Relaxed structures from a DFT study of interstitial H in amorphous InGaZnO4 of low density (5.53 g/cm³)

They can include metastable forms and reference structures, such as a clean host or a free molecule. Learned potentials proposed many of the starting structures, and made any amorphous part.

A periodic cell (Ga24HIn24O96Zn24, charge +1), relaxed in r2SCAN:
169
Lattice="12.9385 0 0 0 12.9385 0 0 0 12.9385" pbc="T T T"
O 10.427 4.23 0.075
O 4.816 5.009 0.057
O 1.043 8.082 0.297
H 9.886 11.027 0.406
Ga 7.33 11.161 0.419
O 4.005 9.882 0.493
Ga 3.105 0.523 0.596
O 9.713 7.206 0.593
O 5.623 2.103 0.821
O 7.465 5.012 0.823
O 2.19 5.233 0.831
O 1.276 0.044 0.878
Zn 0.696 1.846 0.965
Ga 9.39 0.567 1.075
O 2.756 2.339 1.208
O 12.809 3.471 1.338
O 5.585 7.542 1.4
In 12.831 11.443 1.416
O 11.173 12.931 1.416
Zn 6.177 3.763 1.616
Zn 10.825 8.209 1.636
O 4.29 12.601 1.643
In 4.043 6.139 1.668
O 1.687 10.215 1.689
O 7.77 12.782 1.762
In 10.838 3.585 2.015
O 6.899 10.31 1.996
Ga 0.854 4.839 2.107
In 8.548 6.264 2.109
O 11.866 9.604 2.178
In 1.048 8.227 2.394
In 3.643 10.764 2.403
In 5.885 0.81 2.504
O 9.708 1.887 2.531
O 12.861 6.385 2.516
Ga 6.282 8.735 2.683
O 4.61 4.4 2.82
Ga 3.243 3.084 2.895
O 2.864 7.279 2.912
O 9.231 4.537 3.021
Zn 11.056 0.232 3.342
O 6.871 2.678 3.268
O 10.259 7.215 3.311
O 7.431 7.476 3.418
Zn 7.765 11.578 3.388
O 1.727 3.94 3.499
O 4.267 1.794 3.7
Ga 8.63 2.938 3.731
O 4.834 9.394 3.725
O 12.596 11.718 3.689
O 11.822 4.233 3.78
Ga 11.584 6.064 3.897
Ga 12.09 9.973 4.03
O 6.221 12.549 4.243
O 0.575 8.848 4.307
O 3.427 11.697 4.275
Zn 3.87 7.72 4.431
O 9.614 12.426 4.414
Zn 9.145 8.396 4.452
O 8.1 10.056 4.544
O 1.554 1.182 4.602
Ga 3.276 0.535 4.663
In 0.249 2.898 4.711
In 5.606 3.579 4.74
O 11.788 1.305 4.87
Zn 5.01 10.838 5.123
Zn 7.003 6.685 5.301
O 10.766 9.701 5.254
O 7.165 4.779 5.395
O 9.066 2.576 5.464
In 0.242 12.684 5.53
O 12.061 6.498 5.605
Ga 9.27 11.01 5.58
O 3.784 3.788 5.682
O 5.16 7.042 5.672
Zn 0.689 7.659 5.81
O 8.621 7.388 6.023
In 10.071 0.865 6.118
O 2.532 6.994 6.141
In 6.324 0.328 6.214
Zn 2.615 5.107 6.27
O 3.971 0.779 6.385
O 6.185 2.389 6.502
O 12.918 3.9 6.535
O 1.596 11.498 6.63
O 8.326 12.665 6.679
O 11.474 11.96 6.782
In 8.157 3.784 6.928
O 5.622 11.361 6.867
Ga 11.764 5.33 6.978
Ga 4.145 7.43 7.136
O 4.013 9.259 7.249
O 0.27 8.81 7.301
O 9.173 10.194 7.329
O 0.651 0.948 7.441
In 4.202 2.739 7.45
In 11.427 9.885 7.391
Ga 8.822 8.318 7.518
O 10.14 4.767 7.629
In 2.562 0.034 7.767
Zn 12.542 2.555 7.841
In 2.034 9.874 7.775
O 10.903 1.491 7.992
O 2.565 4.302 8.05
O 10.537 8.092 8.238
Zn 8.195 11.59 8.252
O 12.776 5.963 8.407
Ga 4.964 10.481 8.442
O 8.119 2.424 8.595
O 7.437 8.101 8.681
In 12.251 12.724 8.681
O 7.723 5.014 8.844
O 4.509 6.671 8.813
O 3.334 11.361 8.943
O 3.292 1.542 8.99
O 5.217 3.73 9.043
Zn 0.263 7.729 9.017
Ga 1.113 4.844 9.053
O 2.075 8.408 9.235
O 12.341 10.688 9.226
Zn 6.497 6.484 9.27
O 6.562 11.168 9.347
Ga 9.551 5.061 9.373
O 0.227 3.303 9.622
Ga 6.875 3.281 9.648
In 9.659 1.554 9.705
Zn 3.749 4.776 9.705
O 8.614 12.621 9.902
Ga 3.643 7.94 10.009
O 5.002 9.226 9.984
Ga 10.454 8.187 10.092
O 0.977 12.917 10.104
O 2.139 5.761 10.296
In 7.303 9.301 10.331
In 1.679 1.923 10.447
O 10.105 3.545 10.411
O 11.078 0.17 10.471
O 6.285 1.456 10.469
O 9.887 6.464 10.526
O 9.432 9.678 10.472
Ga 6.857 12.618 10.48
Zn 4.43 1.754 10.646
O 12.228 8.351 10.655
Zn 2.599 11.854 10.726
Ga 12.848 10.087 10.931
Zn 9.993 11.507 10.998
O 3.196 3.253 11.071
O 6.325 6.931 11.24
O 7.168 3.929 11.362
O 1.693 10.311 11.417
In 11.952 3.621 11.543
Zn 12.585 0.043 11.731
O 3.262 0.486 11.698
O 12.519 5.569 11.837
O 3.356 7.751 11.845
O 0.132 1.931 11.992
In 1.446 6.422 12.11
Ga 6.456 5.416 12.245
O 6.532 12.393 12.24
Zn 8.813 3.545 12.3
Zn 10.734 6.152 12.33
O 7.004 9.625 12.299
O 12.1 11.149 12.271
Zn 6.864 1.411 12.542
In 5.284 8.5 12.49
O 8.826 1.592 12.551
Zn 3.386 3.722 12.88
Ga 2.333 9.381 12.86
O 9.212 11.549 12.887

A periodic cell (Ga24HIn24O96Zn24, charge +1), relaxed in HSE06:
169
Lattice="12.9385 0 0 0 12.9385 0 0 0 12.9385" pbc="T T T"
O 10.432 4.216 0.069
O 4.811 4.995 0.077
O 1.078 8.059 0.302
H 9.887 11.027 0.408
Ga 7.339 11.135 0.404
O 4.007 9.859 0.505
Ga 3.096 0.513 0.594
O 9.727 7.189 0.612
O 5.643 2.088 0.849
O 7.447 5.022 0.846
O 2.188 5.226 0.839
O 1.269 0.041 0.883
Zn 0.706 1.854 0.947
Ga 9.382 0.57 1.109
O 2.76 2.33 1.208
O 12.802 3.462 1.359
O 5.567 7.528 1.412
In 12.832 11.439 1.41
O 11.151 12.904 1.433
Zn 6.183 3.751 1.64
O 4.284 12.593 1.635
In 4.047 6.112 1.688
Zn 10.831 8.204 1.657
O 1.686 10.205 1.682
O 7.764 12.774 1.77
In 10.834 3.588 2.011
O 6.936 10.276 1.977
Ga 0.852 4.826 2.115
In 8.555 6.258 2.109
O 11.866 9.617 2.175
In 1.078 8.212 2.389
In 3.629 10.766 2.391
In 5.874 0.799 2.514
O 9.716 1.897 2.541
O 12.883 6.383 2.526
Ga 6.284 8.724 2.675
O 4.607 4.385 2.835
Ga 3.244 3.073 2.895
O 2.879 7.262 2.914
O 9.228 4.531 3.011
O 6.873 2.668 3.298
O 10.27 7.203 3.32
Zn 11.072 0.21 3.354
O 7.435 7.466 3.406
Zn 7.755 11.559 3.38
O 1.724 3.916 3.498
O 4.254 1.78 3.702
Ga 8.635 2.938 3.736
O 4.837 9.406 3.702
O 12.613 11.716 3.698
O 11.825 4.236 3.767
Ga 11.604 6.065 3.899
Ga 12.116 9.969 4.02
O 6.218 12.543 4.237
O 0.585 8.832 4.287
O 3.418 11.703 4.254
Zn 3.875 7.741 4.43
O 9.627 12.434 4.438
Zn 9.148 8.378 4.456
O 8.141 10.057 4.529
O 1.539 1.184 4.627
Ga 3.257 0.533 4.668
In 0.233 2.895 4.708
In 5.616 3.56 4.759
O 11.788 1.303 4.878
Zn 4.993 10.852 5.107
Zn 7.001 6.679 5.303
O 10.8 9.704 5.254
O 7.147 4.773 5.433
O 9.071 2.594 5.471
In 0.233 12.686 5.541
O 12.076 6.483 5.607
Ga 9.315 10.995 5.562
O 3.814 3.793 5.707
O 5.166 7.077 5.676
Zn 0.693 7.662 5.81
O 8.605 7.407 6.035
In 10.061 0.875 6.109
O 2.542 6.994 6.141
In 6.329 0.321 6.199
Zn 2.636 5.108 6.285
O 3.951 0.779 6.385
O 6.174 2.362 6.504
O 12.895 3.886 6.526
O 1.59 11.505 6.631
O 8.317 12.706 6.682
O 11.48 11.954 6.789
In 8.17 3.793 6.936
O 5.614 11.373 6.853
Ga 11.768 5.326 6.982
Ga 4.145 7.452 7.132
O 3.995 9.278 7.23
O 0.275 8.824 7.295
O 9.179 10.213 7.311
In 11.439 9.893 7.391
O 0.642 0.933 7.457
In 4.211 2.725 7.453
Ga 8.822 8.344 7.519
O 10.138 4.781 7.637
In 2.552 0.039 7.758
Zn 12.547 2.548 7.84
In 2.032 9.883 7.766
O 10.901 1.485 7.974
O 2.556 4.305 8.056
O 10.533 8.127 8.238
Zn 8.197 11.611 8.232
O 12.786 5.968 8.399
Ga 4.952 10.503 8.42
O 8.119 2.453 8.602
O 7.462 8.112 8.703
In 12.246 12.721 8.68
O 4.507 6.689 8.804
O 7.72 5.023 8.852
O 3.323 11.374 8.929
O 3.275 1.544 8.98
Zn 0.263 7.742 9.016
O 5.209 3.71 9.051
Ga 1.111 4.849 9.062
O 2.081 8.421 9.219
O 12.343 10.698 9.226
Zn 6.503 6.507 9.287
O 6.559 11.198 9.329
Ga 9.543 5.064 9.377
O 0.228 3.307 9.621
In 9.665 1.56 9.666
Ga 6.872 3.295 9.659
Zn 3.741 4.777 9.693
O 5.012 9.243 9.929
O 8.612 12.646 9.888
Ga 3.652 7.967 9.992
Ga 10.438 8.206 10.088
O 0.967 12.932 10.11
O 2.13 5.759 10.308
In 7.28 9.346 10.311
O 11.07 0.179 10.45
In 1.67 1.928 10.441
O 10.112 3.538 10.402
O 6.28 1.462 10.486
O 9.899 6.472 10.514
O 9.411 9.692 10.462
Ga 6.862 12.636 10.469
Zn 4.416 1.749 10.63
O 12.212 8.372 10.647
Zn 2.583 11.857 10.716
Ga 12.844 10.098 10.931
Zn 9.971 11.524 10.998
O 3.178 3.245 11.069
O 6.294 6.909 11.258
O 7.18 3.941 11.366
O 1.687 10.31 11.421
In 11.949 3.626 11.533
Zn 12.57 0.056 11.716
O 3.26 0.48 11.701
O 12.525 5.558 11.848
O 3.369 7.776 11.82
O 0.124 1.948 11.983
In 1.448 6.403 12.119
O 6.554 12.37 12.224
Zn 8.823 3.516 12.291
Ga 6.448 5.403 12.265
Zn 10.724 6.143 12.319
O 6.976 9.611 12.277
O 12.109 11.162 12.272
In 5.285 8.472 12.508
Zn 6.861 1.375 12.562
O 8.818 1.585 12.591
Ga 2.344 9.37 12.846
Zn 3.377 3.718 12.876
O 9.206 11.526 12.884

A periodic cell (Ga24HIn24O96Zn24, net moment 1 μB), relaxed in r2SCAN:
169
Lattice="12.9385 0 0 0 12.9385 0 0 0 12.9385" pbc="T T T"
O 10.425 4.271 0.105
O 4.823 5.012 0.058
O 9.207 11.63 0.06
O 1.068 8.076 0.281
Ga 7.429 11.162 0.394
O 4.016 9.89 0.491
Ga 3.1 0.533 0.607
O 9.669 7.262 0.62
O 1.282 0.025 0.847
O 5.618 2.111 0.816
O 7.465 5.007 0.825
O 2.204 5.22 0.829
Ga 9.429 0.384 0.957
Zn 0.641 1.799 0.986
O 2.749 2.34 1.227
O 11.306 0.097 1.384
O 12.812 3.453 1.354
O 5.584 7.553 1.363
In 12.8 11.436 1.395
Zn 6.182 3.761 1.622
In 4.045 6.153 1.659
Zn 10.496 8.484 1.735
O 1.68 10.22 1.675
O 4.269 12.614 1.667
O 7.745 12.858 1.808
In 10.835 3.54 2.023
O 6.92 10.328 1.984
Ga 0.876 4.815 2.105
In 8.564 6.229 2.123
O 11.938 9.559 2.186
In 0.996 8.222 2.372
In 3.628 10.767 2.4
In 5.879 0.809 2.511
O 9.736 1.829 2.538
O 12.908 6.347 2.557
Ga 6.281 8.748 2.634
O 4.616 4.41 2.826
H 9.324 9.393 2.792
Ga 3.255 3.084 2.907
O 2.865 7.311 2.887
O 9.203 4.473 3.009
Zn 11.038 0.279 3.32
O 6.867 2.675 3.285
O 10.245 7.125 3.33
O 7.407 7.473 3.395
Zn 7.777 11.62 3.374
O 1.738 3.933 3.517
O 4.272 1.793 3.717
Ga 8.647 2.855 3.713
O 4.844 9.411 3.7
O 12.588 11.735 3.694
O 11.802 4.198 3.801
Ga 11.607 6.035 3.898
Ga 12.122 9.986 4.037
Zn 9.136 8.467 4.317
O 0.606 8.861 4.31
O 3.417 11.698 4.277
O 6.213 12.541 4.268
Zn 3.876 7.739 4.405
O 9.621 12.435 4.418
O 1.556 1.184 4.621
O 8.065 10.107 4.597
Ga 3.279 0.534 4.677
In 0.251 2.896 4.729
In 5.636 3.585 4.755
O 11.787 1.307 4.896
Zn 5.019 10.856 5.101
Zn 7.017 6.719 5.288
O 10.781 9.717 5.252
O 9.047 2.563 5.474
O 7.139 4.819 5.476
In 0.236 12.685 5.539
O 12.094 6.478 5.604
Ga 9.31 11.039 5.608
O 3.814 3.785 5.691
O 5.175 7.106 5.662
Zn 0.716 7.648 5.788
O 8.64 7.508 5.925
In 10.081 0.879 6.147
O 2.552 6.986 6.13
In 6.34 0.312 6.239
Zn 2.656 5.11 6.27
O 3.969 0.78 6.401
O 6.204 2.375 6.517
O 12.91 3.881 6.56
O 1.602 11.507 6.633
O 8.348 12.656 6.705
O 11.463 11.956 6.799
O 5.613 11.353 6.861
In 8.163 3.776 6.954
Ga 11.773 5.326 6.982
Ga 4.15 7.459 7.127
O 0.286 8.779 7.283
O 3.981 9.276 7.282
O 9.206 10.209 7.344
In 11.458 9.873 7.387
O 0.636 0.946 7.455
In 4.224 2.732 7.461
Ga 8.843 8.336 7.485
O 10.144 4.782 7.641
In 2.551 0.048 7.783
In 1.996 9.903 7.829
Zn 12.522 2.548 7.875
O 10.89 1.482 8.039
O 2.584 4.299 8.045
O 10.544 8.085 8.231
Zn 8.281 11.613 8.317
O 12.782 5.952 8.415
Ga 4.967 10.493 8.446
O 8.149 2.422 8.627
O 7.466 8.097 8.658
In 12.247 12.717 8.707
O 4.521 6.679 8.798
O 7.743 5.016 8.855
O 3.303 1.551 9.003
O 5.242 3.739 9.042
Ga 1.129 4.834 9.041
Zn 0.271 7.715 9.009
O 3.342 11.38 8.958
O 12.529 10.67 9.155
Zn 6.513 6.484 9.265
O 2.074 8.402 9.253
O 6.576 11.177 9.338
Ga 9.565 5.057 9.399
O 0.239 3.311 9.637
Ga 6.888 3.263 9.673
Zn 3.768 4.774 9.71
In 9.661 1.527 9.789
Ga 3.658 7.942 10.001
O 5.017 9.229 9.986
O 8.624 12.607 9.966
O 0.999 0 10.112
Ga 10.459 8.184 10.092
O 2.149 5.747 10.291
In 7.343 9.317 10.306
O 10.129 3.544 10.43
O 11.093 0.126 10.496
O 6.299 1.454 10.479
In 1.693 1.942 10.469
O 9.466 9.691 10.465
Ga 6.865 12.605 10.52
O 9.915 6.463 10.552
O 12.239 8.361 10.631
Zn 4.449 1.747 10.667
Zn 2.613 11.87 10.742
Ga 12.894 10.083 10.903
O 3.224 3.26 11.081
O 6.333 6.929 11.226
Zn 10.033 11.463 11.274
O 7.188 3.945 11.367
O 1.731 10.309 11.412
In 11.955 3.653 11.572
Zn 12.611 0.055 11.74
O 3.269 0.502 11.71
O 3.38 7.74 11.836
O 12.521 5.598 11.882
O 0.135 1.955 11.997
In 1.472 6.416 12.107
Ga 6.462 5.425 12.246
O 12.128 11.139 12.227
Zn 8.813 3.55 12.341
O 7.035 9.625 12.275
O 6.47 12.376 12.265
Zn 10.748 6.212 12.402
O 8.852 1.598 12.533
In 5.301 8.53 12.456
Zn 6.896 1.365 12.598
Zn 3.416 3.7 12.9
Ga 2.344 9.385 12.87

A periodic cell (Ga24HIn24O96Zn24, net moment 1 μB), relaxed in HSE06:
169
Lattice="12.9385 0 0 0 12.9385 0 0 0 12.9385" pbc="T T T"
O 10.438 4.215 0.08
O 4.832 5.031 0.066
O 9.241 11.652 0.064
O 1.079 8.057 0.292
Ga 7.487 11.164 0.44
O 4.005 9.867 0.515
Ga 3.083 0.525 0.579
O 9.706 7.194 0.607
O 1.28 0.01 0.84
O 5.611 2.13 0.795
O 7.465 5.027 0.836
O 2.222 5.221 0.833
Ga 9.459 0.422 0.895
Zn 0.642 1.793 0.97
O 2.751 2.33 1.212
O 11.319 0.13 1.365
O 12.806 3.441 1.367
O 5.61 7.57 1.387
In 12.788 11.435 1.37
Zn 6.189 3.768 1.62
Zn 10.755 8.29 1.61
O 4.259 12.6 1.635
O 7.69 0.01 1.689
In 4.074 6.142 1.675
O 1.665 10.208 1.676
In 10.829 3.535 2.007
Ga 0.887 4.794 2.086
In 8.568 6.248 2.121
O 7.269 10.292 2.139
O 11.882 9.601 2.171
In 1.073 8.203 2.377
In 3.59 10.777 2.392
In 5.803 0.848 2.483
O 9.718 1.839 2.533
O 0.003 6.345 2.538
Ga 6.34 8.753 2.629
O 4.614 4.397 2.826
Ga 3.246 3.087 2.888
O 2.92 7.32 2.892
O 9.218 4.497 3.001
Zn 11.051 0.291 3.295
O 6.858 2.672 3.281
O 10.322 7.169 3.299
O 7.469 7.481 3.415
Zn 7.898 11.996 3.365
O 1.728 3.915 3.509
O 4.232 1.781 3.708
Ga 8.635 2.889 3.705
O 4.899 9.455 3.656
H 8.074 9.965 3.701
O 12.572 11.723 3.697
O 11.801 4.191 3.782
Ga 11.655 6.021 3.873
Ga 12.134 9.968 4.005
O 6.247 12.581 4.238
O 0.598 8.831 4.283
O 3.431 11.711 4.26
O 9.595 12.314 4.286
Zn 3.928 7.785 4.402
O 1.507 1.164 4.62
Zn 9.393 8.208 4.635
Ga 3.234 0.538 4.682
In 0.228 2.88 4.713
O 8.16 9.891 4.67
In 5.633 3.568 4.758
O 11.743 1.28 4.893
Zn 5.026 10.88 5.084
O 10.803 9.665 5.239
Zn 7.016 6.694 5.272
O 7.147 4.786 5.446
O 9.025 2.552 5.463
In 0.203 12.665 5.538
O 12.08 6.475 5.592
Ga 9.379 11.019 5.599
O 3.833 3.791 5.7
O 5.194 7.134 5.668
Zn 0.716 7.646 5.796
O 2.567 7 6.136
O 8.625 7.323 6.124
In 6.339 0.318 6.225
In 10.073 0.905 6.162
Zn 2.667 5.117 6.271
O 3.927 0.776 6.394
O 6.182 2.348 6.506
O 12.881 3.856 6.534
O 1.574 11.5 6.626
O 8.38 12.62 6.608
O 5.64 11.372 6.846
O 11.385 11.928 6.753
In 8.181 3.806 6.944
Ga 11.779 5.312 6.972
Ga 4.162 7.465 7.13
O 0.287 8.802 7.278
O 4.014 9.288 7.264
O 9.176 10.173 7.302
O 0.591 0.906 7.44
In 11.454 9.865 7.413
In 4.216 2.722 7.453
O 10.153 4.77 7.633
Ga 8.817 8.32 7.58
In 2.518 0.047 7.774
In 2.034 9.89 7.774
Zn 12.531 2.539 7.874
O 10.884 1.469 8.035
O 2.579 4.307 8.042
O 10.541 8.12 8.269
Zn 8.258 11.605 8.26
O 12.805 5.957 8.381
Ga 4.976 10.508 8.444
O 8.152 2.448 8.609
O 7.452 8.14 8.75
In 12.214 12.715 8.704
O 7.74 5.033 8.84
O 4.525 6.702 8.805
O 3.34 11.385 8.921
O 3.277 1.55 8.98
O 5.233 3.714 9.034
Ga 1.132 4.841 9.047
Zn 0.287 7.721 9.006
O 2.09 8.425 9.221
O 12.438 10.689 9.169
Zn 6.52 6.508 9.298
O 6.585 11.18 9.332
Ga 9.558 5.053 9.382
O 0.252 3.307 9.621
Ga 6.885 3.27 9.661
Zn 3.765 4.775 9.696
In 9.65 1.534 9.776
O 8.631 12.614 9.898
Ga 3.66 7.969 9.997
O 5.01 9.261 9.997
O 0.992 0.003 10.085
Ga 10.46 8.194 10.127
O 2.143 5.761 10.293
O 10.136 3.543 10.406
In 7.325 9.365 10.381
O 11.084 0.146 10.493
O 6.306 1.453 10.478
In 1.701 1.938 10.462
O 9.92 6.459 10.528
O 9.449 9.684 10.512
Ga 6.892 12.617 10.501
Zn 4.448 1.744 10.631
O 12.247 8.369 10.629
Zn 2.608 11.864 10.71
Ga 12.89 10.091 10.894
O 3.224 3.256 11.071
O 7.196 3.978 11.344
O 6.326 6.947 11.26
Zn 10.049 11.468 11.265
O 1.723 10.309 11.409
In 11.964 3.629 11.541
Zn 12.617 0.061 11.714
O 3.269 0.494 11.688
O 3.37 7.767 11.828
O 12.539 5.56 11.87
O 0.154 1.957 11.981
In 1.473 6.394 12.117
O 12.132 11.145 12.217
O 6.52 12.331 12.24
Zn 8.822 3.535 12.287
Ga 6.472 5.431 12.255
Zn 10.734 6.133 12.346
O 7.017 9.621 12.363
O 8.853 1.595 12.477
In 5.285 8.512 12.476
Zn 6.895 1.313 12.618
Zn 3.442 3.695 12.889
Ga 2.344 9.37 12.85

A periodic cell (Ga24HIn24O96Zn24, charge -1), relaxed in r2SCAN:
169
Lattice="12.9385 0 0 0 12.9385 0 0 0 12.9385" pbc="T T T"
O 10.456 4.256 0.104
O 4.835 5.02 0.056
O 9.18 11.644 0.051
O 1.091 8.069 0.272
O 4.022 9.916 0.447
Ga 7.404 11.174 0.417
Ga 3.09 0.517 0.604
O 9.74 7.269 0.604
O 1.268 0.012 0.822
O 5.632 2.138 0.829
O 7.485 5.035 0.836
O 2.217 5.198 0.829
Ga 9.425 0.379 0.972
Zn 0.642 1.788 0.988
O 2.753 2.327 1.226
O 11.302 0.077 1.385
O 12.826 3.436 1.384
O 5.56 7.563 1.359
In 12.801 11.406 1.402
Zn 6.219 3.782 1.642
In 4.04 6.154 1.66
Zn 10.285 8.687 1.747
O 1.719 10.223 1.675
O 4.268 12.626 1.67
O 7.746 12.835 1.831
In 10.842 3.531 2.029
O 6.71 10.386 1.97
Ga 0.89 4.812 2.112
In 8.639 6.265 2.113
O 11.995 9.518 2.144
In 0.951 8.231 2.362
In 3.687 10.751 2.391
In 5.885 0.815 2.514
O 9.744 1.815 2.549
O 12.918 6.33 2.56
Ga 6.272 8.742 2.642
H 9.241 9.575 2.571
O 4.621 4.409 2.825
Ga 3.264 3.079 2.903
O 2.837 7.301 2.881
O 9.198 4.461 2.989
Zn 11.028 0.243 3.328
O 6.876 2.676 3.293
O 10.236 7.142 3.347
O 7.397 7.467 3.381
Zn 7.718 11.556 3.367
O 1.75 3.925 3.524
O 4.279 1.797 3.721
Ga 8.658 2.852 3.72
O 4.828 9.374 3.723
O 12.566 11.715 3.692
O 11.793 4.197 3.813
Ga 11.585 6.047 3.88
Ga 12.063 9.956 3.997
Zn 9.077 8.513 4.309
O 0.575 8.865 4.315
O 3.456 11.684 4.272
O 6.199 12.572 4.279
Zn 3.85 7.719 4.403
O 9.62 12.437 4.456
O 1.567 1.163 4.61
Ga 3.295 0.515 4.668
In 0.251 2.884 4.714
O 7.911 10.139 4.677
In 5.638 3.589 4.758
O 11.799 1.294 4.893
Zn 5.085 10.839 5.093
O 10.728 9.731 5.233
Zn 7.014 6.721 5.276
O 9.06 2.558 5.48
O 7.146 4.816 5.473
In 0.246 12.662 5.527
O 12.103 6.461 5.594
Ga 9.207 11.03 5.604
O 3.818 3.791 5.695
O 5.157 7.066 5.653
Zn 0.705 7.649 5.777
O 8.615 7.497 5.947
In 10.089 0.857 6.146
O 2.54 6.981 6.138
In 6.336 0.318 6.25
Zn 2.639 5.102 6.265
O 3.974 0.791 6.396
O 6.205 2.385 6.526
O 12.933 3.872 6.553
O 1.627 11.499 6.621
O 8.336 12.675 6.737
O 11.499 11.96 6.811
O 5.599 11.365 6.88
In 8.172 3.776 6.95
Ga 11.783 5.312 6.968
Ga 4.151 7.444 7.122
O 0.278 8.78 7.278
O 3.989 9.26 7.295
In 11.446 9.878 7.356
O 9.203 10.218 7.358
O 0.658 0.937 7.458
In 4.227 2.738 7.463
Ga 8.836 8.34 7.485
O 10.158 4.767 7.637
In 2.57 0.039 7.775
In 1.997 9.893 7.82
Zn 12.541 2.535 7.864
O 10.904 1.478 8.033
O 2.592 4.293 8.046
O 10.544 8.095 8.228
Zn 8.283 11.615 8.336
O 12.789 5.944 8.405
Ga 4.971 10.488 8.455
O 8.155 2.428 8.63
O 7.472 8.108 8.68
In 12.264 12.71 8.711
O 4.531 6.675 8.798
O 7.753 5.02 8.857
O 3.314 1.545 9.004
Ga 1.135 4.83 9.041
Zn 0.262 7.715 8.997
O 3.341 11.372 8.961
O 5.25 3.737 9.051
O 12.538 10.661 9.149
O 2.074 8.391 9.245
Zn 6.525 6.492 9.272
Ga 9.58 5.057 9.394
O 6.58 11.179 9.36
O 0.248 3.303 9.63
Ga 6.902 3.275 9.679
Zn 3.778 4.774 9.714
In 9.673 1.526 9.777
Ga 3.661 7.94 9.995
O 5.019 9.229 9.995
O 8.631 12.614 9.98
Ga 10.464 8.178 10.091
O 1.004 12.936 10.122
O 2.16 5.738 10.285
In 7.362 9.322 10.327
O 10.136 3.538 10.424
O 11.105 0.131 10.498
O 6.31 1.463 10.486
In 1.702 1.938 10.471
O 9.945 6.451 10.545
O 9.481 9.69 10.476
Ga 6.874 12.61 10.537
O 12.245 8.352 10.626
Zn 4.458 1.742 10.664
Zn 2.616 11.861 10.744
Ga 12.893 10.075 10.896
O 3.235 3.252 11.088
O 6.354 6.937 11.231
Zn 10.05 11.459 11.292
O 7.202 3.955 11.376
O 1.728 10.303 11.41
In 11.96 3.648 11.564
O 3.276 0.495 11.708
Zn 12.621 0.05 11.751
O 3.397 7.718 11.825
O 12.558 5.583 11.869
O 0.144 1.956 11.998
In 1.506 6.408 12.109
O 12.12 11.132 12.217
Ga 6.48 5.439 12.261
O 7.045 9.63 12.293
O 6.456 12.393 12.277
Zn 8.828 3.564 12.354
Zn 10.819 6.237 12.424
In 5.301 8.537 12.451
Zn 6.896 1.385 12.599
O 8.847 1.612 12.563
Zn 3.456 3.68 12.91
Ga 2.339 9.401 12.884
